Relaxed structures: P-62m Pd2Si(0001) on R-3 Y6WO12(11-20)

3 cells of Pd2Si(0001) on 2 of Y6WO12(11-20), with [1-210] along [1-10-1]; the film is strained by +0.4% and −4.2% in the plane and +3.5% along its normal. The learned potential PET-MAD placed the film on the substrate, for up to three pairs of terminations. DFT then relaxed up to 6 Å on each side of the interface, with the rest of the substrate held and the rest of the film rigid, and the same atoms of each slab alone.

The interface (96 O, 72 Pd, 36 Si, 8 W and 48 Y atoms), relaxed in r2SCAN+rVV10:
260
Lattice="6.4185 0 0 2.5511 16.278 0 0 0 48" pbc="T T F"
Y 4.058 0.94 7.302
O 1.242 7.071 7.296
Y 2.125 9.079 7.302
O 5.726 15.21 7.296
O 2.212 1.474 8.043
O 5.062 2.821 8.02
O 6.696 9.613 8.043
O 3.128 10.96 8.02
Y 5.689 7.634 8.185
Y 3.756 15.773 8.185
O 4.864 5.542 8.312
O 2.93 13.681 8.312
O 3.515 8.029 8.479
O 8 16.168 8.479
Y 2.58 5.819 8.586
Y 7.065 13.958 8.586
O 0.835 4.333 8.948
O 5.32 12.472 8.948
W 5.476 4.03 9.325
W 3.542 12.169 9.325
O 3.512 3.974 9.899
O 7.997 12.113 9.899
Y 1.96 2.304 10.126
Y 6.445 10.443 10.126
O 1.134 0.105 10.209
O 5.619 8.244 10.209
O 6.051 2.58 10.527
O 2.262 6.584 10.532
O 4.117 10.719 10.527
O 6.747 14.723 10.532
Y 5.442 0.359 10.847
Y 3.508 8.498 10.847
O 5.586 5.128 11.026
O 3.653 13.267 11.026
O 3.431 0.95 11.36
O 1.497 9.089 11.36
Y 6.74 7.112 11.678
Y 4.806 15.251 11.678
Y 3.251 5.057 11.924
Y 7.736 13.196 11.924
O 2.039 3.118 12.199
O 6.524 11.257 12.199
O 4.267 7.066 12.63
O 8.752 15.205 12.63
Y 6.444 3.763 12.779
Y 4.51 11.902 12.779
O 1.277 5.663 12.984
O 5.762 13.802 12.984
O 5.856 1.503 13.144
O 3.923 9.642 13.144
Y 3.479 1.859 13.396
O 4.34 3.975 13.448
Y 7.964 9.998 13.396
O 2.406 12.114 13.448
O 1.858 0.17 13.712
O 6.343 8.309 13.712
W 0 0 14.226
W 4.485 8.139 14.226
O 2.627 7.97 14.74
O 7.112 16.108 14.74
O 6.563 4.164 15.003
O 4.63 12.303 15.003
Y 1.006 6.28 15.056
Y 5.49 14.419 15.056
O 5.047 6.636 15.307
O 3.113 14.775 15.307
O 3.208 2.477 15.468
O 7.693 10.616 15.468
Y 4.46 4.377 15.672
Y 2.526 12.515 15.672
O 0.217 1.073 15.821
O 4.702 9.213 15.821
O 2.456 5.013 16.245
O 6.941 13.152 16.245
Y 1.284 3.069 16.503
Y 5.769 11.208 16.503
Y 4.167 1.001 16.817
Y 2.234 9.14 16.817
O 7.481 7.196 17.075
O 5.547 15.335 17.075
O 5.234 2.996 17.499
O 3.3 11.135 17.499
Y 5.477 7.832 17.647
Y 3.543 15.971 17.647
O 2.244 1.593 17.852
O 6.728 9.732 17.852
O 4.889 5.573 18.013
O 2.956 13.712 18.013
Y 2.512 5.929 18.264
O 3.373 8.044 18.317
Y 6.997 14.068 18.264
O 7.858 16.183 18.317
O 0.891 4.239 18.58
O 5.376 12.378 18.58
W 5.452 4.069 19.094
W 3.518 12.209 19.094
O 3.594 3.9 19.608
O 8.079 12.039 19.608
O 1.112 0.095 19.871
Y 1.972 2.21 19.924
O 5.596 8.234 19.871
Y 6.457 10.349 19.924
O 6.014 2.566 20.175
O 4.08 10.705 20.175
O 2.241 6.546 20.336
O 6.726 14.685 20.336
Y 5.426 0.307 20.541
Y 3.493 8.446 20.541
O 5.669 5.143 20.689
O 3.735 13.282 20.689
O 3.405 0.954 21.117
O 1.472 9.093 21.129
Y 6.711 7.149 21.379
Y 4.773 15.284 21.365
Y 3.209 5.091 21.671
Y 7.683 13.225 21.668
O 2.038 3.126 21.979
O 6.5 11.263 21.966
O 8.802 15.223 22.242
O 4.332 7.067 22.26
Y 6.446 3.736 22.464
Y 4.488 11.872 22.482
O 5.781 1.482 22.747
O 1.271 5.657 22.813
O 3.856 9.606 22.775
O 5.742 13.787 22.802
Y 3.482 1.776 23.178
O 4.359 3.97 23.169
Y 7.936 9.941 23.189
O 2.393 12.107 23.165
O 1.911 0.068 23.409
O 6.409 8.189 23.435
W 6.31 0.002 23.919
W 4.398 8.133 23.93
O 2.636 7.848 24.378
O 7.091 16.015 24.354
Y 7.288 6.472 24.748
Y 5.284 14.607 24.704
O 6.587 4.217 24.825
O 4.536 12.345 24.787
O 3.007 14.721 24.881
O 4.993 6.586 24.956
O 0.347 1.197 25.22
O 7.579 10.813 25.212
O 3.287 2.583 25.276
Y 4.46 4.442 25.255
O 4.822 9.306 25.251
Y 2.404 12.608 25.286
Y 1.377 2.923 26.025
Y 5.703 11.093 26.05
O 6.648 13.399 26.345
O 2.412 5.147 26.358
Pd 4.488 6.936 27.902
Si 6.123 13.963 27.851
Si 2.935 5.138 27.972
Pd 3.691 13.736 28.028
Pd 4.048 2.871 28.079
Pd 6.899 5.446 28.115
Pd 6.643 16.22 28.089
Pd 6.935 8.417 28.201
Si 2.866 8.657 28.209
Pd 3.853 10.827 28.292
Pd 7.684 12.073 28.273
Si 2.585 15.796 28.339
Pd 1.4 1.426 28.396
Si 6.277 3.27 28.805
Si 6.097 10.473 29.118
Pd 2.01 3.748 29.798
Pd 4.73 4.845 29.829
Pd 2.322 6.788 29.781
Si 6.113 6.855 29.837
Si 3.233 1.395 29.876
Si 2.913 12.35 29.904
Pd 5.428 12.644 29.854
Pd 7.83 14.389 29.877
Pd 4.56 15.52 29.947
Pd 5.659 1.291 29.982
Pd 4.638 8.816 29.982
Pd 1.831 9.99 30.037
Pd 7.033 5.383 31.635
Pd 1.521 1.441 31.666
Pd 3.99 2.838 31.694
Pd 6.969 8.209 31.684
Pd 3.765 10.878 31.712
Pd 7.535 12.222 31.708
Pd 3.547 13.693 31.745
Si 2.983 5.007 31.807
Pd 4.496 6.79 31.783
Si 2.597 15.86 31.776
Pd 6.628 16.242 31.755
Si 6.33 3.165 31.852
Si 2.921 8.605 31.858
Si 6.074 10.401 31.89
Si 5.919 14.027 31.863
Si 3.202 1.39 33.532
Pd 5.747 1.417 33.533
Pd 1.877 3.565 33.533
Pd 5.02 4.658 33.532
Pd 2.319 6.843 33.533
Si 6.192 6.816 33.532
Pd 4.867 8.991 33.533
Pd 1.591 10.084 33.532
Si 2.764 12.242 33.532
Pd 5.309 12.269 33.533
Pd 7.857 14.417 33.533
Pd 4.581 15.51 33.532
Pd 1.521 1.389 35.34
Pd 3.993 2.812 35.34
Si 6.344 3.168 35.344
Si 3.033 4.992 35.338
Pd 7.091 5.397 35.34
Pd 4.511 6.815 35.34
Pd 6.982 8.238 35.34
Si 2.916 8.594 35.344
Si 6.023 10.418 35.338
Pd 3.663 10.823 35.34
Pd 7.501 12.241 35.34
Pd 3.554 13.664 35.34
Si 5.905 14.02 35.344
Si 2.594 15.844 35.338
Pd 6.652 16.249 35.34
Si 3.2 1.383 37.121
Pd 5.759 1.431 37.118
Pd 1.877 3.571 37.115
Pd 5.003 4.659 37.104
Si 6.19 6.809 37.121
Pd 2.33 6.857 37.118
Pd 4.867 8.997 37.115
Pd 7.993 10.085 37.104
Si 2.761 12.235 37.121
Pd 5.32 12.283 37.118
Pd 7.857 14.423 37.115
Pd 4.564 15.511 37.104
Pd 1.507 1.375 38.895
Pd 3.99 2.814 38.896
Pd 7.087 5.372 38.896
Pd 4.497 6.801 38.895
Pd 6.98 8.241 38.896
Pd 3.658 10.798 38.896
Pd 7.487 12.227 38.895
Pd 3.551 13.667 38.896
Pd 6.648 16.224 38.896
Si 6.339 3.158 39.099
Si 3.023 4.986 39.09
Si 2.911 8.584 39.099
Si 6.013 10.412 39.09
Si 5.901 14.009 39.099
Si 2.584 15.838 39.09
Pd 5.663 1.385 40.621
Pd 1.889 3.468 40.62
Pd 5.032 4.71 40.608
Pd 2.235 6.811 40.621
Pd 4.878 8.894 40.62
Pd 1.603 10.136 40.608
Pd 5.224 12.237 40.621
Pd 7.868 14.32 40.62
Pd 4.593 15.562 40.608
Si 3.206 1.395 40.745
Si 6.196 6.821 40.745
Si 2.767 12.247 40.745

The strained slab of P-62m Pd2Si(0001) alone (72 Pd and 36 Si atoms), relaxed in r2SCAN+rVV10:
108
Lattice="6.4185 0 0 2.5511 16.278 0 0 0 25.92" pbc="T T F"
Pd 6.978 8.293 6.649
Pd 3.555 13.719 6.649
Pd 1.45 1.419 6.664
Pd 3.99 2.869 6.657
Pd 7.12 5.373 6.677
Pd 4.442 6.843 6.662
Pd 3.696 10.801 6.667
Pd 7.429 12.27 6.673
Pd 6.677 16.227 6.668
Si 6.314 3.193 6.921
Si 3.026 5.009 6.942
Si 2.889 8.62 6.892
Si 6.019 10.429 6.947
Si 5.878 14.049 6.922
Si 2.587 15.858 6.918
Si 3.186 1.404 8.381
Pd 4.999 4.691 8.43
Si 6.176 6.835 8.381
Pd 1.585 10.106 8.425
Si 2.75 12.258 8.38
Pd 4.554 15.543 8.426
Pd 5.716 1.411 8.464
Pd 1.834 3.536 8.466
Pd 2.288 6.861 8.463
Pd 4.816 8.96 8.463
Pd 5.275 12.273 8.466
Pd 7.823 14.397 8.462
Pd 1.503 1.375 10.243
Pd 3.962 2.811 10.226
Pd 7.057 5.396 10.23
Pd 4.492 6.8 10.243
Pd 6.947 8.24 10.227
Pd 3.627 10.821 10.234
Pd 7.483 12.225 10.237
Pd 3.522 13.664 10.228
Pd 6.614 16.244 10.232
Si 6.32 3.162 10.35
Si 3 4.988 10.346
Si 5.989 10.415 10.347
Si 2.56 15.841 10.347
Si 2.889 8.588 10.352
Si 5.88 14.012 10.352
Si 3.173 1.38 12.049
Pd 5.718 1.407 12.049
Pd 1.847 3.555 12.049
Pd 4.99 4.648 12.049
Pd 2.289 6.833 12.049
Si 6.163 6.806 12.049
Pd 4.837 8.981 12.049
Pd 7.98 10.074 12.049
Si 2.734 12.232 12.049
Pd 5.279 12.259 12.049
Pd 7.827 14.407 12.049
Pd 4.551 15.5 12.049
Pd 1.491 1.379 13.856
Pd 3.963 2.802 13.857
Si 6.314 3.158 13.86
Si 3.003 4.982 13.855
Pd 7.061 5.387 13.856
Pd 4.481 6.805 13.856
Pd 6.953 8.228 13.857
Si 2.886 8.584 13.86
Si 5.993 10.408 13.855
Pd 3.633 10.813 13.856
Pd 7.471 12.231 13.856
Pd 3.524 13.654 13.857
Si 5.876 14.01 13.86
Si 2.564 15.834 13.855
Pd 6.623 16.239 13.856
Si 3.17 1.373 15.638
Pd 5.729 1.422 15.634
Pd 1.847 3.561 15.632
Pd 4.973 4.649 15.62
Pd 2.3 6.848 15.634
Si 6.16 6.799 15.638
Pd 4.837 8.987 15.632
Pd 7.963 10.075 15.62
Si 2.731 12.225 15.638
Pd 5.29 12.274 15.634
Pd 7.827 14.413 15.632
Pd 4.535 15.502 15.62
Pd 1.478 1.365 17.411
Pd 3.961 2.805 17.413
Pd 7.057 5.362 17.412
Pd 4.468 6.791 17.411
Pd 6.95 8.231 17.413
Pd 3.628 10.789 17.412
Pd 7.457 12.217 17.411
Pd 3.522 13.657 17.413
Pd 6.618 16.215 17.412
Si 6.31 3.148 17.615
Si 2.994 4.976 17.607
Si 2.881 8.574 17.615
Si 5.983 10.402 17.607
Si 5.871 14 17.615
Si 2.555 15.828 17.607
Pd 5.633 1.375 19.137
Pd 1.859 3.458 19.136
Pd 5.002 4.701 19.124
Pd 2.205 6.801 19.137
Pd 4.849 8.884 19.136
Pd 7.992 10.127 19.124
Pd 5.195 12.227 19.137
Pd 7.839 14.311 19.136
Pd 4.563 15.553 19.124
Si 3.176 1.385 19.262
Si 6.166 6.811 19.262
Si 2.738 12.237 19.262

The interface (96 O, 72 Pd, 36 Si, 8 W and 48 Y atoms), relaxed in r2SCAN+rVV10:
260
Lattice="6.4185 0 0 2.5511 16.278 0 0 0 48" pbc="T T F"
Y 4.058 0.94 7.425
O 1.242 7.071 7.419
Y 2.125 9.079 7.425
O 5.726 15.21 7.419
O 5.062 2.821 8.143
O 3.128 10.96 8.143
O 2.212 1.474 8.166
O 6.696 9.613 8.166
Y 5.689 7.634 8.308
Y 3.756 15.773 8.308
O 4.864 5.542 8.435
O 2.93 13.681 8.435
O 3.515 8.029 8.602
O 8 16.168 8.602
Y 2.58 5.819 8.709
Y 7.065 13.958 8.709
O 0.835 4.333 9.071
O 5.32 12.472 9.071
W 5.476 4.03 9.448
W 3.542 12.169 9.448
O 3.512 3.974 10.022
O 7.997 12.113 10.022
Y 1.96 2.304 10.249
Y 6.445 10.443 10.249
O 1.134 0.105 10.332
O 5.619 8.244 10.332
O 6.051 2.58 10.65
O 4.117 10.719 10.65
O 2.262 6.584 10.655
O 6.747 14.723 10.655
Y 5.442 0.359 10.97
Y 3.508 8.498 10.97
O 5.586 5.128 11.149
O 3.653 13.267 11.149
O 3.431 0.95 11.482
O 1.497 9.089 11.482
Y 6.74 7.112 11.801
Y 4.806 15.251 11.801
Y 3.251 5.057 12.047
Y 7.736 13.196 12.047
O 2.039 3.118 12.322
O 6.524 11.257 12.322
O 4.267 7.066 12.753
O 8.752 15.205 12.753
Y 6.444 3.763 12.902
Y 4.51 11.902 12.902
O 1.277 5.663 13.106
O 5.762 13.802 13.106
O 5.856 1.503 13.267
O 3.923 9.642 13.267
Y 3.479 1.859 13.519
Y 7.964 9.998 13.519
O 4.34 3.975 13.571
O 2.406 12.114 13.571
O 1.858 0.17 13.835
O 6.343 8.309 13.835
W 0 0 14.349
W 4.485 8.139 14.349
O 2.627 7.97 14.863
O 7.112 16.108 14.863
O 6.563 4.164 15.126
O 4.63 12.303 15.126
Y 1.006 6.28 15.179
Y 5.49 14.419 15.179
O 5.047 6.636 15.43
O 3.113 14.775 15.43
O 3.208 2.477 15.591
O 7.693 10.616 15.591
Y 4.46 4.377 15.795
Y 2.526 12.515 15.795
O 0.217 1.073 15.944
O 4.702 9.213 15.944
O 2.456 5.013 16.368
O 6.941 13.152 16.368
Y 1.284 3.069 16.625
Y 5.769 11.208 16.625
Y 4.167 1.001 16.94
Y 2.234 9.14 16.94
O 7.481 7.196 17.198
O 5.547 15.335 17.198
O 5.234 2.996 17.622
O 3.3 11.135 17.622
Y 5.477 7.832 17.77
Y 3.543 15.971 17.77
O 2.244 1.593 17.975
O 6.728 9.732 17.975
O 4.889 5.573 18.136
O 2.956 13.712 18.136
Y 2.512 5.929 18.387
O 3.373 8.044 18.44
Y 6.997 14.068 18.387
O 7.858 16.183 18.44
O 0.891 4.239 18.703
O 5.376 12.378 18.703
W 5.452 4.069 19.217
W 3.518 12.209 19.217
O 3.594 3.9 19.731
O 8.079 12.039 19.731
O 1.112 0.095 19.994
Y 1.972 2.21 20.047
O 5.596 8.234 19.994
Y 6.457 10.349 20.047
O 6.014 2.566 20.298
O 4.08 10.705 20.298
O 2.241 6.546 20.459
O 6.726 14.685 20.459
Y 5.426 0.307 20.664
Y 3.493 8.446 20.664
O 5.669 5.143 20.812
O 3.735 13.282 20.812
O 3.425 0.961 21.257
O 1.482 9.101 21.256
Y 6.701 7.13 21.49
Y 4.771 15.296 21.505
Y 3.191 5.078 21.773
Y 7.676 13.233 21.818
O 2.021 3.111 22.102
O 6.49 11.236 22.115
O 4.334 7.083 22.413
O 2.407 15.211 22.407
Y 6.433 3.741 22.578
Y 4.479 11.861 22.59
O 3.842 9.623 22.84
O 5.848 1.49 22.931
O 1.289 5.664 22.895
O 5.752 13.79 22.874
O 4.316 3.934 23.227
Y 3.521 1.773 23.33
Y 1.553 9.86 23.266
O 2.323 12.012 23.371
O 1.949 0.107 23.544
O 6.436 8.218 23.497
W 6.407 0.028 24.094
W 4.441 8.192 24.062
O 2.663 7.971 24.521
O 7.181 16.024 24.512
O 6.459 4.225 24.819
Y 7.316 6.449 24.844
O 4.599 12.338 24.837
Y 5.449 14.557 24.842
O 3.14 14.748 25.043
O 5.013 6.701 25.095
Y 4.308 4.557 25.28
O 4.98 9.469 25.265
Y 2.516 12.684 25.406
O 0.406 1.181 25.476
O 3.331 2.584 25.463
O 6.882 13.201 25.95
Y 1.365 3.108 26.047
O 2.303 5.198 26.05
O 7.979 10.522 26.036
Y 5.805 11.295 26.198
Si 1.91 10.075 27.609
Pd 4.3 2.63 27.928
Pd 0.876 1.168 28.038
Pd 1.425 5.269 28.032
Si 4.918 15.501 28.027
Pd 7.32 15.805 27.989
Si 5.422 4.86 28.088
Pd 4.073 6.896 28.134
Pd 7.144 7.998 28.137
Pd 7.495 13.051 28.073
Pd 3.897 13.341 28.122
Pd 4.215 10.154 28.154
Si 2.189 2.917 29.274
Pd 6.667 10.312 29.464
Pd 3.062 0.803 29.747
Si 5.453 1.104 29.688
Pd 6.341 3.32 29.697
Si 5.19 8.411 29.676
Si 5.011 11.944 29.722
Pd 3.641 4.667 29.802
Pd 2.635 11.587 29.823
Pd 3.163 15.496 29.84
Pd 2.75 8.697 29.858
Pd 5.799 14.196 29.921
Pd 6.116 6.181 29.956
Si 2.071 6.506 29.976
Si 8.134 13.739 30.186
Pd 4.479 10.191 31.539
Pd 0.983 1.48 31.607
Pd 4.304 2.492 31.572
Pd 1.47 4.719 31.638
Si 5.333 4.67 31.605
Pd 3.969 6.86 31.638
Pd 6.996 8.146 31.588
Si 1.885 10.161 31.567
Pd 6.886 12.222 31.616
Pd 3.734 13.425 31.647
Si 4.862 15.648 31.597
Pd 7.411 15.745 31.598
Pd 3.126 0.725 33.402
Si 5.478 1.081 33.405
Si 2.166 2.905 33.4
Pd 6.225 3.31 33.401
Pd 3.644 4.728 33.401
Pd 6.116 6.151 33.402
Si 2.049 6.507 33.405
Si 5.156 8.331 33.4
Pd 2.796 8.736 33.401
Pd 6.634 10.154 33.401
Pd 2.687 11.577 33.402
Si 5.039 11.933 33.405
Si 8.146 13.757 33.4
Pd 5.786 14.162 33.401
Pd 3.206 15.58 33.401
Pd 1.011 1.478 35.209
Pd 4.154 2.571 35.208
Si 5.326 4.729 35.209
Pd 1.452 4.756 35.209
Pd 4 6.904 35.209
Pd 7.143 7.997 35.208
Si 1.897 10.155 35.209
Pd 4.442 10.182 35.209
Pd 6.99 12.33 35.209
Pd 3.715 13.423 35.208
Si 4.887 15.581 35.209
Pd 7.432 15.608 35.209
Si 5.481 1.086 36.942
Si 2.167 2.914 36.943
Si 2.052 6.512 36.942
Si 5.157 8.34 36.943
Si 5.042 11.938 36.942
Si 8.146 13.766 36.943
Pd 3.126 0.735 37.014
Pd 6.222 3.314 37.008
Pd 3.654 4.729 37.002
Pd 6.116 6.16 37.014
Pd 2.793 8.74 37.008
Pd 6.644 10.155 37.002
Pd 2.687 11.587 37.014
Pd 5.783 14.166 37.008
Pd 3.215 15.581 37.002
Pd 1.007 1.451 38.782
Pd 4.164 2.619 38.806
Pd 1.437 4.758 38.781
Pd 3.997 6.877 38.782
Pd 7.154 8.045 38.806
Pd 4.427 10.184 38.781
Pd 6.987 12.303 38.782
Pd 3.725 13.471 38.806
Pd 7.417 15.61 38.781
Si 5.34 4.753 38.873
Si 1.912 10.179 38.873
Si 4.902 15.605 38.873
Si 5.482 1.113 40.329
Si 2.185 2.928 40.322
Si 2.054 6.539 40.329
Si 5.175 8.354 40.322
Si 5.043 11.965 40.329
Si 8.165 13.78 40.322
Pd 3.155 0.789 40.596
Pd 6.273 3.296 40.588
Pd 3.608 4.762 40.587
Pd 6.145 6.215 40.596
Pd 2.845 8.722 40.588
Pd 6.598 10.188 40.587
Pd 2.717 11.641 40.596
Pd 5.835 14.148 40.588
Pd 3.169 15.614 40.587

The strained slab of P-62m Pd2Si(0001) alone (72 Pd and 36 Si atoms), relaxed in r2SCAN+rVV10:
108
Lattice="6.4185 0 0 2.5511 16.278 0 0 0 25.92" pbc="T T F"
Si 5.372 4.751 6.678
Si 1.944 10.177 6.678
Si 4.934 15.603 6.678
Pd 1.063 1.401 6.783
Pd 4.208 2.638 6.781
Pd 1.41 4.745 6.782
Pd 4.053 6.827 6.783
Pd 7.198 8.064 6.781
Pd 4.4 10.171 6.782
Pd 7.043 12.253 6.783
Pd 3.769 13.49 6.781
Pd 7.39 15.597 6.782
Si 5.516 1.085 8.305
Si 2.194 2.917 8.304
Si 2.087 6.511 8.305
Si 5.184 8.343 8.304
Si 5.077 11.937 8.305
Si 8.173 13.77 8.304
Pd 3.166 0.756 8.5
Pd 6.26 3.297 8.507
Pd 3.668 4.727 8.505
Pd 6.156 6.182 8.5
Pd 2.831 8.723 8.507
Pd 6.658 10.153 8.505
Pd 2.728 11.608 8.5
Pd 5.821 14.149 8.507
Pd 3.229 15.579 8.505
Pd 1.068 1.498 10.289
Pd 4.183 2.6 10.306
Si 5.369 4.746 10.27
Pd 1.491 4.805 10.285
Pd 4.058 6.924 10.289
Pd 7.172 8.026 10.306
Si 1.94 10.172 10.27
Pd 4.481 10.232 10.285
Pd 7.047 12.35 10.289
Pd 3.744 13.452 10.306
Si 4.93 15.598 10.27
Pd 7.471 15.658 10.285
Pd 3.167 0.745 12.066
Si 5.519 1.101 12.069
Si 2.207 2.925 12.064
Pd 6.266 3.33 12.065
Pd 3.686 4.748 12.065
Pd 6.157 6.171 12.066
Si 2.09 6.527 12.069
Si 5.197 8.351 12.064
Pd 2.837 8.756 12.065
Pd 6.675 10.174 12.065
Pd 2.728 11.597 12.066
Si 5.08 11.953 12.069
Si 8.187 13.777 12.064
Pd 5.827 14.182 12.065
Pd 3.247 15.6 12.065
Pd 1.052 1.498 13.873
Pd 4.195 2.591 13.872
Si 5.367 4.749 13.872
Pd 1.493 4.776 13.873
Pd 4.042 6.924 13.873
Pd 7.184 8.017 13.872
Si 1.938 10.175 13.872
Pd 4.483 10.202 13.873
Pd 7.031 12.35 13.873
Pd 3.756 13.443 13.872
Si 4.928 15.601 13.872
Pd 7.473 15.628 13.873
Si 5.522 1.105 15.606
Si 2.208 2.934 15.606
Si 2.094 6.531 15.606
Si 5.198 8.36 15.606
Si 5.083 11.957 15.606
Si 8.187 13.786 15.606
Pd 3.167 0.754 15.678
Pd 6.263 3.333 15.672
Pd 3.695 4.749 15.666
Pd 6.157 6.18 15.678
Pd 2.834 8.759 15.672
Pd 6.685 10.175 15.666
Pd 2.728 11.606 15.678
Pd 5.824 14.185 15.672
Pd 3.256 15.601 15.666
Pd 1.048 1.471 17.445
Pd 1.478 4.778 17.445
Pd 4.038 6.897 17.445
Pd 4.468 10.204 17.445
Pd 7.028 12.323 17.445
Pd 7.458 15.63 17.445
Pd 4.205 2.639 17.469
Si 5.381 4.773 17.537
Pd 7.195 8.065 17.469
Si 1.953 10.199 17.537
Pd 3.766 13.491 17.469
Si 4.943 15.625 17.537
Si 5.523 1.133 18.993
Si 2.226 2.948 18.985
Si 2.095 6.559 18.993
Si 5.216 8.374 18.985
Si 5.085 11.985 18.993
Si 8.206 13.8 18.985
Pd 3.196 0.809 19.26
Pd 6.315 3.315 19.251
Pd 3.649 4.782 19.251
Pd 6.186 6.235 19.26
Pd 2.886 8.741 19.251
Pd 6.639 10.208 19.251
Pd 2.758 11.661 19.26
Pd 5.876 14.167 19.251
Pd 3.211 15.634 19.251
